Relaxed structures from a DFT study of Sb on N's site at the I2 stacking fault on (0001) in AlN (P63mc)

They can include metastable forms and reference structures, such as a clean host or a free molecule. Learned potentials proposed many of the starting structures, and made any amorphous part.

A guest at one site (Al120N119Sb), relaxed in r2SCAN:
240
Lattice="9.3213 -5.3817 0 0 10.7633 0 -1.5536 -0.8969 24.9637" pbc="T T T"
N 4.661 -2.69 1.84
N 6.215 0 1.841
N 4.661 2.691 1.84
N 0.001 5.381 1.84
N 3.108 5.382 1.841
N 7.772 -2.691 1.852
N 0.001 0 1.858
N 3.106 -0.002 1.852
N 1.551 2.69 1.852
N 7.767 2.694 1.852
N 6.217 5.38 1.852
N 1.555 8.076 1.852
Al 6.212 -3.586 2.431
Al 1.553 -0.896 2.449
Al 4.665 -0.899 2.433
Al 7.769 -0.892 2.433
Al 0.001 1.793 2.449
Al 3.111 1.796 2.431
Al 6.211 1.792 2.433
Al 1.554 4.489 2.433
Al 4.658 4.482 2.433
Al 7.77 4.486 2.448
Al 0.001 7.172 2.431
Al 3.112 7.174 2.433
N 6.208 -3.583 4.317
N 4.667 -0.9 4.323
N 7.768 -0.889 4.323
N 3.115 1.798 4.318
N 6.209 1.791 4.323
N 1.554 4.492 4.323
N 4.655 4.481 4.323
N 0.001 7.168 4.317
N 3.114 7.172 4.323
N 1.552 -0.895 4.353
N 0.001 1.792 4.353
N 7.771 4.486 4.352
Al 4.659 -2.689 4.926
Al 7.752 -2.68 4.905
Al 0.001 0 4.949
Al 3.125 0.009 4.905
Al 6.215 0 4.926
Al 1.57 2.702 4.905
Al 4.664 2.693 4.926
Al 7.767 2.672 4.905
Al 0.001 5.379 4.926
Al 3.108 5.382 4.926
Al 6.198 5.391 4.905
Al 1.555 8.054 4.905
N 4.656 -2.687 6.822
N 7.74 -2.671 6.786
N 3.139 0.015 6.786
N 6.215 0 6.82
N 1.582 2.711 6.786
N 4.666 2.694 6.822
N 7.766 2.657 6.786
N 0.001 5.376 6.822
N 3.108 5.382 6.82
N 6.184 5.397 6.786
N 1.557 8.039 6.786
N 0.001 0 6.897
Al 1.631 -0.941 7.331
Al 0.001 1.883 7.331
Al 7.692 4.441 7.331
Al 6.21 -3.584 7.417
Al 4.67 -0.896 7.423
Al 7.764 -0.89 7.423
Al 3.113 1.797 7.417
Al 6.211 1.787 7.423
Al 1.559 4.492 7.423
Al 4.653 4.486 7.423
Al 0.001 7.17 7.417
Al 3.111 7.169 7.423
N 1.638 -0.945 9.192
N 0 1.891 9.192
N 7.685 4.437 9.192
N 6.218 -3.589 9.319
N 4.67 -0.899 9.318
N 7.766 -0.888 9.318
Al 0.001 0.001 9.318
N 3.104 1.792 9.319
N 6.208 1.788 9.318
N 1.556 4.494 9.318
N 4.653 4.483 9.318
N 0.001 7.18 9.319
N 3.114 7.17 9.318
Al 4.661 -2.69 9.921
Al 7.766 -2.686 9.922
Al 3.113 0 9.922
Al 6.215 0 9.919
Al 1.557 2.696 9.922
Al 4.662 2.691 9.921
Al 7.765 2.687 9.922
Al 0.001 5.382 9.921
Al 3.108 5.382 9.919
Al 6.209 5.382 9.922
Al 1.557 8.068 9.922
Sb 0.001 0 11.722
N 4.64 -2.679 11.838
N 7.693 -2.584 11.847
N 3.237 0.012 11.847
N 6.215 0 11.828
N 7.714 2.573 11.847
N 4.682 2.703 11.838
N 1.63 2.797 11.847
N 0.001 5.358 11.838
N 3.108 5.382 11.828
N 6.085 5.394 11.847
N 1.609 7.954 11.847
Al 3.091 -1.784 12.455
Al 6.152 -1.74 12.455
Al 7.753 0.816 12.455
Al 4.739 0.925 12.455
Al 0.001 3.569 12.455
Al 3.171 3.641 12.455
Al 6.231 3.597 12.455
Al 1.569 6.198 12.455
Al 4.584 6.306 12.455
Al 7.428 -4.288 12.596
Al 1.894 1.094 12.596
Al 0.001 8.577 12.596
N 3.096 -1.787 14.366
N 6.187 -1.784 14.375
N 4.684 0.916 14.375
N 7.774 0.868 14.375
N 0.001 3.574 14.366
N 3.136 3.597 14.375
N 6.227 3.594 14.366
N 1.549 6.249 14.375
N 4.639 6.298 14.375
N 7.695 -4.442 14.472
N 1.628 0.94 14.472
N 0.001 8.884 14.472
Al 6.156 -3.554 15.047
Al 1.551 -0.895 14.977
Al 4.645 -0.879 14.981
Al 7.761 -0.921 14.981
Al 0.001 1.79 14.977
Al 3.167 1.828 15.047
Al 6.239 1.799 14.981
Al 1.562 4.461 14.981
Al 4.678 4.503 14.981
Al 7.772 4.486 14.977
Al 0.001 7.107 15.047
Al 3.084 7.18 14.981
N 6.189 -3.573 16.92
N 1.554 -0.897 16.878
N 4.655 -0.888 16.878
N 7.764 -0.907 16.878
N 0.001 1.793 16.878
N 3.134 1.809 16.92
N 6.226 1.795 16.878
N 1.559 4.475 16.878
N 4.668 4.493 16.878
N 7.769 4.485 16.878
N 0.001 7.146 16.919
N 3.097 7.177 16.878
Al 7.763 -4.482 17.461
Al 3.102 -1.791 17.471
Al 6.205 -1.783 17.486
Al 1.559 0.9 17.462
Al 4.676 0.9 17.486
Al 7.764 0.883 17.486
Al 0.001 3.581 17.471
Al 3.117 3.599 17.486
Al 6.22 3.591 17.471
Al 1.559 6.265 17.486
Al 4.647 6.281 17.486
Al 0.001 8.963 17.461
N 7.767 -4.484 19.36
N 3.108 -1.794 19.366
N 6.213 -1.789 19.375
N 1.556 0.898 19.36
N 4.667 0.896 19.375
N 7.765 0.893 19.374
N 0.001 3.588 19.366
N 3.11 3.593 19.375
N 6.214 3.587 19.365
N 1.558 6.274 19.375
N 4.656 6.278 19.374
N 0.001 8.968 19.36
Al 6.215 -3.588 19.953
Al 1.552 -0.896 19.95
Al 4.659 -0.896 19.963
Al 7.769 -0.899 19.963
Al 0.001 1.792 19.95
Al 3.108 1.794 19.953
Al 6.217 1.796 19.963
Al 1.554 4.483 19.963
Al 4.664 4.485 19.963
Al 7.77 4.486 19.95
Al 0.001 7.175 19.953
Al 3.107 7.177 19.963
N 6.215 -3.588 21.847
N 1.553 -0.897 21.845
N 0 1.793 21.845
N 3.107 1.794 21.847
N 7.769 4.485 21.845
N 0 7.176 21.847
N 4.66 -0.897 21.853
N 7.769 -0.897 21.854
N 6.216 1.796 21.853
N 1.554 4.484 21.853
N 4.664 4.485 21.853
N 3.108 7.176 21.854
Al 7.769 -4.486 22.436
Al 3.105 -1.792 22.439
Al 6.214 -1.796 22.438
Al 1.553 0.896 22.436
Al 4.662 0.898 22.438
Al 7.77 0.898 22.44
Al 0.001 3.585 22.439
Al 3.109 3.587 22.438
Al 6.218 3.589 22.441
Al 1.552 6.279 22.438
Al 4.663 6.279 22.44
Al 0 8.97 22.437
N 7.769 -4.486 24.331
N 3.106 -1.792 24.33
N 6.214 -1.796 24.329
N 1.553 0.896 24.33
N 4.663 0.898 24.329
N 7.769 0.899 24.333
N 0.001 3.585 24.33
N 3.109 3.589 24.329
N 6.217 3.589 24.334
N 1.552 6.279 24.329
N 4.663 6.278 24.333
N -0.001 8.97 24.331
Al 6.217 -3.588 24.922
Al 1.552 -0.897 24.921
Al 4.661 -0.897 24.915
Al 7.768 -0.898 24.915
Al -0.001 1.793 24.921
Al 3.108 1.794 24.915
Al 6.215 1.796 24.922
Al 1.554 4.485 24.915
Al 4.663 4.484 24.922
Al 7.769 4.485 24.925
Al 0.001 7.178 24.922
Al 3.107 7.176 24.915

A guest at one site (Al120N119Sb), relaxed in r2SCAN:
240
Lattice="9.3213 -5.3817 0 0 10.7633 0 -1.5536 -0.8969 24.9637" pbc="T T T"
N 4.662 -2.689 1.865
N 7.77 -2.692 1.865
N 0.001 0 1.866
N 3.108 0.001 1.866
N 6.214 0 1.863
N 1.555 2.691 1.866
N 4.66 2.69 1.862
N 7.767 2.691 1.865
N 0.002 5.381 1.865
N 3.107 5.381 1.863
N 6.214 5.381 1.865
N 1.554 8.075 1.865
Al 6.215 -3.588 2.452
Al 1.554 -0.897 2.456
Al 4.662 -0.897 2.455
Al 7.768 -0.897 2.451
Al 0.001 1.794 2.456
Al 3.108 1.794 2.456
Al 6.213 1.794 2.452
Al 1.555 4.485 2.455
Al 4.66 4.484 2.452
Al 7.768 4.484 2.454
Al 0.001 7.176 2.452
Al 3.108 7.176 2.451
N 6.216 -3.588 4.342
N 1.554 -0.897 4.349
N 4.663 -0.898 4.348
N 7.769 -0.897 4.341
N 0 1.794 4.349
N 3.108 1.794 4.349
N 6.214 1.794 4.341
N 1.554 4.487 4.348
N 4.66 4.484 4.341
N 7.766 4.484 4.347
N 0.001 7.176 4.342
N 3.108 7.176 4.341
Al 4.662 -2.695 4.933
Al 7.765 -2.689 4.935
Al -0.002 -0.001 4.934
Al 3.11 -0.001 4.935
Al 6.219 0.001 4.933
Al 1.554 2.693 4.935
Al 4.664 2.693 4.935
Al 7.767 2.687 4.933
Al -0.003 5.385 4.933
Al 3.111 5.385 4.933
Al 6.211 5.383 4.933
Al 1.554 8.069 4.935
N 4.664 -2.699 6.822
N 7.764 -2.688 6.826
N -0.006 -0.003 6.828
N 3.114 -0.003 6.828
N 6.224 0.002 6.822
N 1.554 2.698 6.828
N 4.666 2.693 6.827
N 7.765 2.682 6.822
N -0.005 5.388 6.822
N 3.114 5.389 6.822
N 6.206 5.383 6.822
N 1.554 8.067 6.826
Al 6.216 -3.591 7.426
Al 1.554 -0.903 7.404
Al 4.68 -0.908 7.398
Al 7.772 -0.896 7.427
Al -0.005 1.797 7.404
Al 3.113 1.797 7.405
Al 6.214 1.79 7.427
Al 1.554 4.506 7.398
Al 4.658 4.486 7.427
Al 7.75 4.474 7.398
Al -0.002 7.178 7.426
Al 3.11 7.178 7.427
N 6.223 -3.597 9.324
N 1.554 -0.897 9.295
N 4.701 -0.92 9.278
N 7.78 -0.899 9.324
N 0 1.794 9.295
N 3.108 1.794 9.295
N 6.207 1.785 9.324
N 1.554 4.531 9.278
N 4.649 4.482 9.324
N 7.729 4.462 9.278
N -0.003 7.187 9.324
N 3.111 7.187 9.324
Al -0.048 -0.028 9.82
Al 3.156 -0.028 9.82
Al 1.554 2.747 9.82
Al 4.674 -2.694 9.919
Al 7.774 -2.694 9.923
Al 6.224 -0.009 9.919
Al 4.655 2.687 9.923
Al 7.756 2.688 9.919
Al 0.004 5.394 9.919
Al 3.104 5.394 9.919
Al 6.206 5.373 9.919
Al 1.554 8.079 9.923
N -0.065 -0.038 11.701
N 3.173 -0.038 11.701
N 1.554 2.766 11.701
N 4.672 -2.693 11.828
N 7.774 -2.694 11.838
N 6.222 -0.009 11.828
N 4.656 2.688 11.838
N 7.757 2.689 11.828
N 0.004 5.392 11.828
N 3.104 5.392 11.828
N 6.207 5.373 11.828
N 1.554 8.079 11.838
Al 1.554 0.897 11.956
Al 7.763 -4.488 12.438
Al 3.113 -1.797 12.438
Al 4.666 0.894 12.438
Al 7.768 0.897 12.433
Al 0.001 3.594 12.438
Al 3.107 3.594 12.438
Al 4.661 6.279 12.433
Al -0.005 8.967 12.438
Al 6.218 -1.796 12.45
Al 6.212 3.586 12.45
Al 1.554 6.282 12.45
Sb 1.554 0.897 14.316
N 7.768 0.897 14.339
N 4.661 6.279 14.339
N 7.637 -4.477 14.366
N 3.167 -1.911 14.366
N 6.197 -1.784 14.371
N 4.793 0.904 14.366
N 6.232 3.598 14.371
N -0.072 3.698 14.366
N 3.18 3.698 14.365
N 1.554 6.258 14.371
N -0.059 8.852 14.365
Al 6.133 -3.567 14.976
Al 4.644 -0.887 14.989
Al 7.71 -0.836 14.976
Al 6.296 1.814 14.976
Al 1.554 4.465 14.989
Al 4.719 4.545 14.976
Al 7.785 4.495 14.989
Al -0.023 7.095 14.976
Al 3.131 7.095 14.976
Al 1.554 -1.317 15.112
Al -0.364 2.004 15.112
Al 3.472 2.004 15.112
N 6.195 -3.58 16.882
N 4.654 -0.893 16.893
N 7.752 -0.884 16.882
N 6.234 1.801 16.882
N 1.554 4.476 16.893
N 4.677 4.498 16.882
N 7.776 4.489 16.893
N -0.003 7.155 16.882
N 3.111 7.155 16.882
N 1.554 -0.994 16.971
N -0.084 1.842 16.971
N 3.192 1.842 16.971
Al 1.554 0.897 17.38
Al 7.731 -4.491 17.523
Al 3.132 -1.823 17.523
Al 6.21 -1.791 17.484
Al 4.698 0.891 17.523
Al 7.768 0.897 17.495
Al -0.013 3.623 17.523
Al 3.121 3.623 17.523
Al 6.22 3.591 17.484
Al 1.554 6.273 17.484
Al 4.661 6.279 17.495
Al -0.024 8.94 17.523
N 1.554 0.897 19.324
N 7.751 -4.494 19.404
N 3.124 -1.804 19.404
N 6.218 -1.796 19.38
N 4.678 0.888 19.404
N 7.768 0.897 19.386
N 0 3.607 19.404
N 3.108 3.607 19.404
N 6.211 3.586 19.38
N 1.554 6.283 19.38
N 4.661 6.279 19.386
N -0.016 8.959 19.404
Al 1.554 -0.891 19.946
Al 0.006 1.791 19.946
Al 3.102 1.791 19.946
Al 6.21 -3.585 19.986
Al 4.67 -0.902 19.99
Al 7.763 -0.894 19.986
Al 6.22 1.797 19.986
Al 1.554 4.495 19.99
Al 4.666 4.488 19.986
Al 7.759 4.48 19.99
Al 0 7.17 19.986
Al 3.108 7.17 19.986
N 1.554 -0.894 21.849
N 0.003 1.792 21.849
N 3.105 1.792 21.849
N 6.212 -3.585 21.874
N 4.664 -0.899 21.876
N 7.764 -0.896 21.874
N 6.218 1.797 21.874
N 1.554 4.488 21.876
N 4.665 4.486 21.874
N 7.766 4.483 21.876
N 0.001 7.172 21.874
N 3.107 7.172 21.874
Al 1.554 0.897 22.446
Al 7.772 -4.483 22.452
Al 3.104 -1.792 22.452
Al 6.214 -1.794 22.467
Al 4.658 0.899 22.451
Al 7.768 0.897 22.465
Al 0 3.584 22.452
Al 3.108 3.584 22.451
Al 6.216 3.588 22.467
Al 1.554 6.278 22.467
Al 4.661 6.279 22.465
Al 0.004 8.971 22.452
N 7.77 -4.484 24.346
N 3.105 -1.793 24.345
N 1.554 0.897 24.341
N 4.66 0.898 24.345
N 0 3.585 24.345
N 3.108 3.586 24.345
N 0.002 8.971 24.346
N 6.215 -1.794 24.354
N 7.768 0.897 24.353
N 6.215 3.588 24.354
N 1.554 6.279 24.354
N 4.661 6.279 24.353
Al 3.108 -3.586 24.939
Al 6.217 -3.589 24.939
Al -1.551 -0.896 24.937
Al 1.554 -0.896 24.937
Al 4.659 -0.896 24.935
Al 0.002 1.793 24.937
Al 3.106 1.793 24.935
Al 6.213 1.793 24.939
Al -1.551 4.484 24.939
Al 1.554 4.482 24.935
Al 4.66 4.484 24.939
Al 0.001 7.178 24.939

A guest at one site (Al120N119Sb), relaxed in r2SCAN:
240
Lattice="9.3213 -5.3817 0 0 10.7633 0 -1.5536 -0.8969 24.9637" pbc="T T T"
N 4.661 -2.7 1.832
N 7.761 -2.687 1.832
N -0.006 -0.004 1.825
N 6.221 -0.004 1.825
N 7.775 2.695 1.832
N -0.007 5.385 1.832
N 3.108 5.388 1.825
N 6.222 5.385 1.832
N 1.555 8.063 1.832
N 3.108 0 1.858
N 1.555 2.69 1.858
N 4.661 2.69 1.857
Al 6.215 -3.589 2.435
Al 1.538 -0.909 2.413
Al 4.678 -0.909 2.413
Al 7.769 -0.898 2.437
Al -0.017 1.785 2.413
Al 3.108 1.793 2.448
Al 6.233 1.785 2.413
Al 1.553 4.504 2.413
Al 4.663 4.504 2.413
Al 7.768 4.484 2.437
Al 0.001 7.175 2.435
Al 3.108 7.175 2.437
N 6.215 -3.589 4.328
N 1.526 -0.919 4.293
N 4.689 -0.919 4.293
N 7.769 -0.898 4.332
N -0.031 1.779 4.293
N 6.247 1.779 4.293
N 1.55 4.519 4.293
N 4.665 4.519 4.293
N 7.768 4.484 4.332
N 0.001 7.175 4.328
N 3.108 7.175 4.332
N 3.108 1.793 4.383
Al 3.108 -0.082 4.829
Al 1.484 2.731 4.829
Al 4.732 2.731 4.83
Al 4.664 -2.701 4.93
Al 7.759 -2.69 4.93
Al 0.002 0 4.93
Al 6.214 0 4.93
Al 7.778 2.692 4.93
Al -0.005 5.388 4.93
Al 3.108 5.38 4.93
Al 6.221 5.388 4.93
Al 1.551 8.063 4.93
N 3.108 -0.092 6.684
N 1.476 2.735 6.684
N 4.74 2.735 6.684
N 4.659 -2.708 6.824
N 7.755 -2.681 6.824
N 0.022 0.011 6.839
N 6.194 0.011 6.839
Al 3.108 1.793 6.847
N 7.781 2.7 6.824
N -0.015 5.387 6.824
N 3.108 5.357 6.839
N 6.23 5.387 6.824
N 1.557 8.055 6.824
Al 6.215 -3.589 7.424
Al 1.574 -0.911 7.427
Al 4.641 -0.911 7.427
Al 7.753 -0.889 7.428
Al 0 1.817 7.427
Al 6.216 1.816 7.427
Al 1.533 4.473 7.427
Al 4.682 4.473 7.427
Al 7.784 4.493 7.428
Al 0.001 7.175 7.425
Al 3.108 7.156 7.429
N 6.215 -3.589 9.323
N 1.519 -1.022 9.341
N 4.696 -1.022 9.341
N 7.733 -0.877 9.334
N -0.124 1.825 9.341
Sb 3.108 1.793 9.252
N 6.34 1.825 9.341
N 7.804 4.504 9.334
N 1.464 4.576 9.341
N 4.751 4.576 9.341
N 3.108 7.134 9.334
N 0.001 7.175 9.323
Al 4.67 -2.78 9.939
Al 7.688 -2.655 9.939
Al 0.037 0.02 9.926
Al 6.179 0.02 9.926
Al 7.849 2.727 9.939
Al 3.108 5.339 9.926
Al -0.071 5.432 9.939
Al 6.287 5.432 9.939
Al 1.546 7.984 9.939
Al 3.108 -0.397 10.112
Al 1.212 2.888 10.112
Al 5.004 2.888 10.112
N 0.02 0.01 11.844
N 6.196 0.01 11.844
N 3.108 5.359 11.844
N 4.653 -2.723 11.861
N 7.745 -2.669 11.86
N 7.792 2.713 11.861
N -0.031 5.39 11.861
N 6.246 5.39 11.861
N 1.562 8.04 11.86
N 3.108 -0.09 11.979
N 1.477 2.735 11.979
N 4.738 2.735 11.979
Al 7.79 -4.467 12.462
Al 3.108 -1.869 12.544
Al 6.188 -1.786 12.462
Al 1.557 0.898 12.478
Al 4.659 0.898 12.479
Al 7.747 0.915 12.462
Al -0.064 3.624 12.544
Al 3.108 3.584 12.479
Al 6.279 3.624 12.544
Al 1.549 6.25 12.462
Al 4.667 6.25 12.462
Al 0.027 8.978 12.462
N 7.778 -4.477 14.372
N 3.108 -1.827 14.426
N 6.203 -1.79 14.372
N 1.555 0.897 14.392
N 4.66 0.897 14.392
N 7.758 0.904 14.373
N -0.027 3.603 14.426
N 3.107 3.586 14.392
N 6.242 3.603 14.426
N 1.552 6.265 14.372
N 4.663 6.265 14.373
N 0.013 8.973 14.372
Al 6.215 -3.589 14.974
Al 1.56 -0.898 14.992
Al 4.655 -0.898 14.993
Al 7.744 -0.884 14.999
Al 0.003 1.798 14.992
Al 3.107 1.793 14.992
Al 6.212 1.798 14.993
Al 1.551 4.479 14.992
Al 4.664 4.479 14.993
Al 7.793 4.498 14.999
Al 3.107 7.147 14.999
Al 0 7.175 14.974
N 6.215 -3.589 16.87
N 1.555 -0.898 16.882
N 4.66 -0.898 16.883
N 7.758 -0.892 16.886
N 0.001 1.794 16.882
N 3.107 1.793 16.883
N 6.214 1.794 16.883
N 1.553 4.483 16.883
N 4.662 4.483 16.883
N 7.778 4.49 16.886
N 0.001 7.175 16.87
N 3.107 7.163 16.886
Al 7.769 -4.481 17.472
Al 3.107 -1.799 17.466
Al 6.21 -1.796 17.472
Al 1.554 0.896 17.471
Al 4.661 0.896 17.47
Al 7.767 0.9 17.471
Al -0.004 3.589 17.466
Al 3.107 3.587 17.47
Al 6.219 3.59 17.466
Al 1.551 6.275 17.472
Al 4.664 6.275 17.471
Al 0.005 8.968 17.472
N 7.768 -4.484 19.362
N 3.107 -1.796 19.358
N 6.213 -1.796 19.362
N 1.554 0.896 19.362
N 4.661 0.896 19.361
N 7.769 0.898 19.361
N -0.001 3.587 19.358
N 3.107 3.587 19.361
N 6.217 3.588 19.359
N 1.552 6.277 19.362
N 4.663 6.278 19.361
N 0.002 8.968 19.362
Al 4.659 -0.898 19.95
Al 7.768 -0.897 19.948
Al 6.214 1.794 19.948
Al 1.553 4.482 19.95
Al 4.661 4.483 19.948
Al 7.77 4.485 19.949
Al 3.108 7.175 19.948
Al 6.215 -3.589 19.952
Al 1.555 -0.898 19.951
Al 0.001 1.794 19.951
Al 3.107 1.793 19.951
Al 0 7.176 19.952
N 6.216 -3.589 21.841
N 1.554 -0.897 21.843
N 4.66 -0.897 21.842
N 7.769 -0.898 21.838
N 0.002 1.793 21.843
N 3.107 1.793 21.843
N 6.214 1.793 21.838
N 1.554 4.482 21.842
N 4.66 4.483 21.838
N 7.77 4.485 21.841
N 0 7.176 21.841
N 3.108 7.176 21.838
Al 7.769 -4.484 22.432
Al 3.106 -1.795 22.432
Al 6.215 -1.795 22.426
Al 1.554 0.896 22.435
Al 4.66 0.897 22.431
Al 7.768 0.896 22.426
Al 0 3.586 22.432
Al 3.108 3.586 22.431
Al 6.214 3.587 22.425
Al 1.554 6.278 22.426
Al 4.661 6.277 22.426
Al 0.002 8.969 22.432
N 7.769 -4.483 24.325
N 3.105 -1.795 24.325
N 6.215 -1.795 24.313
N 1.554 0.896 24.33
N 4.66 0.898 24.324
N 7.768 0.896 24.315
N -0.001 3.585 24.325
N 3.109 3.585 24.324
N 6.215 3.587 24.313
N 1.554 6.278 24.313
N 4.661 6.278 24.315
N 0.003 8.969 24.325
Al 6.211 -3.586 24.907
Al 1.554 -0.897 24.92
Al 4.664 -0.899 24.903
Al 7.764 -0.896 24.907
Al 0.001 1.793 24.92
Al 3.107 1.793 24.919
Al 6.218 1.796 24.907
Al 1.554 4.488 24.903
Al 4.666 4.486 24.907
Al 7.765 4.482 24.904
Al 0.001 7.17 24.907
Al 3.107 7.17 24.907

A guest at one site (Al120N119Sb), relaxed in r2SCAN:
240
Lattice="9.3213 -5.3817 0 0 10.7633 0 -1.5536 -0.8969 24.9637" pbc="T T T"
N 4.662 -2.691 1.883
N 7.769 -2.691 1.881
N 0.001 0 1.883
N 3.108 0.002 1.874
N 6.216 0.002 1.873
N 1.556 2.69 1.874
N 4.662 2.691 1.869
N 7.768 2.69 1.873
N 0.001 5.382 1.883
N 3.11 5.382 1.873
N 6.214 5.381 1.873
N 1.555 8.073 1.881
Al 6.215 -3.589 2.467
Al 1.556 -0.896 2.468
Al 4.662 -0.895 2.464
Al 7.768 -0.896 2.468
Al 0.002 1.795 2.468
Al 3.109 1.795 2.464
Al 6.215 1.795 2.464
Al 1.557 4.484 2.464
Al 4.662 4.484 2.464
Al 7.767 4.484 2.464
Al 0 7.177 2.467
Al 3.108 7.175 2.468
N 6.216 -3.588 4.355
N 1.555 -0.897 4.358
N 4.663 -0.896 4.355
N 7.769 -0.897 4.357
N 0.001 1.794 4.358
N 3.109 1.795 4.355
N 6.215 1.794 4.354
N 1.556 4.485 4.355
N 4.662 4.485 4.354
N 7.767 4.484 4.355
N 0 7.177 4.355
N 3.108 7.176 4.357
Al 4.663 -2.691 4.944
Al 7.768 -2.691 4.945
Al -0.001 -0.001 4.945
Al 3.109 0 4.944
Al 6.216 0 4.946
Al 1.555 2.692 4.944
Al 4.663 2.692 4.944
Al 7.769 2.69 4.945
Al 0.002 5.383 4.944
Al 3.109 5.383 4.946
Al 6.215 5.383 4.945
Al 1.553 8.072 4.945
N 4.665 -2.691 6.834
N 7.767 -2.693 6.835
N -0.003 -0.002 6.836
N 3.108 -0.002 6.834
N 6.219 -0.002 6.836
N 1.553 2.692 6.834
N 4.664 2.692 6.833
N 7.771 2.689 6.834
N 0.002 5.385 6.834
N 3.109 5.386 6.836
N 6.214 5.384 6.834
N 1.552 8.072 6.835
Al 6.215 -3.588 7.434
Al 1.552 -0.899 7.421
Al 4.664 -0.899 7.422
Al 7.776 -0.9 7.424
Al -0.002 1.793 7.421
Al 3.108 1.794 7.416
Al 6.218 1.793 7.422
Al 1.554 4.488 7.422
Al 4.662 4.488 7.422
Al 7.762 4.481 7.424
Al 0.001 7.176 7.434
Al 3.108 7.184 7.424
N 6.215 -3.588 9.33
N 1.549 -0.896 9.31
N 4.668 -0.897 9.311
N 7.786 -0.906 9.313
N -0.002 1.789 9.31
N 3.108 1.794 9.303
N 6.218 1.789 9.311
N 1.558 4.49 9.311
N 4.659 4.49 9.311
N 7.752 4.475 9.313
N 0.001 7.176 9.33
N 3.108 7.196 9.313
Al 4.663 -2.683 9.921
Al 7.775 -2.695 9.921
Al -0.018 -0.011 9.885
Al 3.108 -0.003 9.885
Al 6.234 -0.011 9.885
Al 1.552 2.693 9.885
Al 4.664 2.693 9.885
Al 7.763 2.686 9.921
Al 0.008 5.379 9.921
Al 3.108 5.404 9.885
Al 6.208 5.379 9.921
Al 1.554 8.08 9.921
N 4.664 -2.675 11.831
N 7.781 -2.7 11.831
N -0.039 -0.023 11.776
N 3.108 0.002 11.786
N 6.255 -0.023 11.776
N 1.556 2.69 11.786
N 4.661 2.691 11.786
N 7.757 2.681 11.831
N 0.016 5.376 11.831
N 3.108 5.428 11.776
N 6.201 5.376 11.831
N 1.552 8.088 11.831
Al 1.508 0.87 12.328
Al 4.709 0.87 12.328
Al 3.108 3.642 12.328
Al 7.759 -4.497 12.433
Al 3.108 -1.778 12.441
Al 6.231 -1.796 12.433
Al 7.779 0.885 12.433
Al 0.015 3.58 12.441
Al 6.202 3.58 12.441
Al 1.561 6.294 12.433
Al 4.656 6.294 12.433
Al -0.015 8.968 12.433
N 1.491 0.861 14.199
N 4.725 0.861 14.199
N 3.108 3.661 14.199
N 7.758 -4.501 14.341
N 6.235 -1.795 14.341
N 7.78 0.881 14.341
N 1.563 6.297 14.341
N 4.653 6.297 14.341
N -0.019 8.968 14.341
N 3.108 -1.768 14.362
N 0.023 3.575 14.362
N 6.193 3.575 14.363
Al 3.108 1.794 14.473
Al 6.215 -3.587 14.944
Al 1.534 -0.886 14.95
Al 4.682 -0.886 14.95
Al 0 1.771 14.95
Al 6.216 1.772 14.95
Al 1.574 4.498 14.95
Al 4.643 4.498 14.95
Al 0.001 7.176 14.944
Al 7.788 -0.908 14.964
Al 7.75 4.474 14.964
Al 3.108 7.198 14.964
N 6.215 -3.587 16.841
Sb 3.108 1.794 16.836
N 0.001 7.176 16.841
N 1.467 -0.992 16.866
N 4.75 -0.992 16.866
N 7.802 -0.916 16.872
N -0.125 1.766 16.866
N 6.342 1.766 16.866
N 7.736 4.466 16.872
N 1.516 4.609 16.866
N 4.7 4.609 16.866
N 3.108 7.214 16.872
Al 7.685 -4.513 17.466
Al 6.283 -1.852 17.466
Al 3.108 -1.752 17.467
Al 7.853 0.868 17.466
Al 0.037 3.567 17.467
Al 6.179 3.568 17.467
Al 1.538 6.367 17.466
Al 4.679 6.367 17.466
Al -0.066 8.911 17.466
Al 1.192 0.688 17.633
Al 5.024 0.688 17.633
Al 3.108 4.007 17.633
N 7.749 -4.493 19.374
N 3.108 -1.78 19.379
N 6.233 -1.806 19.374
N 7.789 0.889 19.374
N 0.013 3.581 19.379
N 6.203 3.581 19.379
N 1.552 6.3 19.374
N 4.664 6.3 19.374
N -0.016 8.957 19.374
N 1.471 0.849 19.483
N 4.745 0.849 19.483
N 3.108 3.684 19.483
Al 3.108 1.794 19.892
Al 6.215 -3.587 19.986
Al 1.541 -0.935 20.021
Al 4.675 -0.935 20.021
Al 7.777 -0.901 19.974
Al -0.039 1.802 20.021
Al 6.256 1.802 20.021
Al 1.528 4.516 20.021
Al 4.689 4.516 20.021
Al 7.761 4.48 19.974
Al 0.001 7.176 19.986
Al 3.108 7.186 19.974
N 3.108 1.794 21.828
N 6.215 -3.587 21.877
N 1.554 -0.918 21.9
N 4.663 -0.918 21.9
N 7.766 -0.895 21.871
N -0.017 1.804 21.9
N 6.234 1.804 21.9
N 1.537 4.496 21.9
N 4.68 4.496 21.9
N 7.772 4.487 21.871
N 0.001 7.176 21.877
N 3.108 7.173 21.871
Al 1.558 0.899 22.442
Al 4.658 0.899 22.442
Al 3.108 3.584 22.442
Al 7.763 -4.488 22.479
Al 3.108 -1.804 22.486
Al 6.222 -1.797 22.479
Al 7.775 0.894 22.479
Al -0.008 3.594 22.486
Al 6.225 3.594 22.486
Al 1.555 6.286 22.479
Al 4.662 6.286 22.479
Al -0.005 8.966 22.479
N 1.556 0.898 24.344
N 4.66 0.898 24.343
N 3.108 3.586 24.343
N 7.766 -4.488 24.366
N 3.108 -1.797 24.37
N 6.22 -1.795 24.366
N 7.773 0.894 24.366
N -0.002 3.59 24.37
N 6.218 3.59 24.37
N 1.556 6.284 24.366
N 4.661 6.284 24.366
N -0.003 8.969 24.366
Al 1.554 -0.893 24.946
Al 4.663 -0.893 24.945
Al 0.004 1.792 24.946
Al 3.108 1.794 24.939
Al 6.213 1.792 24.945
Al 1.558 4.484 24.945
Al 4.658 4.484 24.945
Al 3.108 -3.587 24.961
Al 6.216 -3.587 24.958
Al -1.553 -0.897 24.961
Al -1.552 4.485 24.961
Al 0.001 7.176 24.958
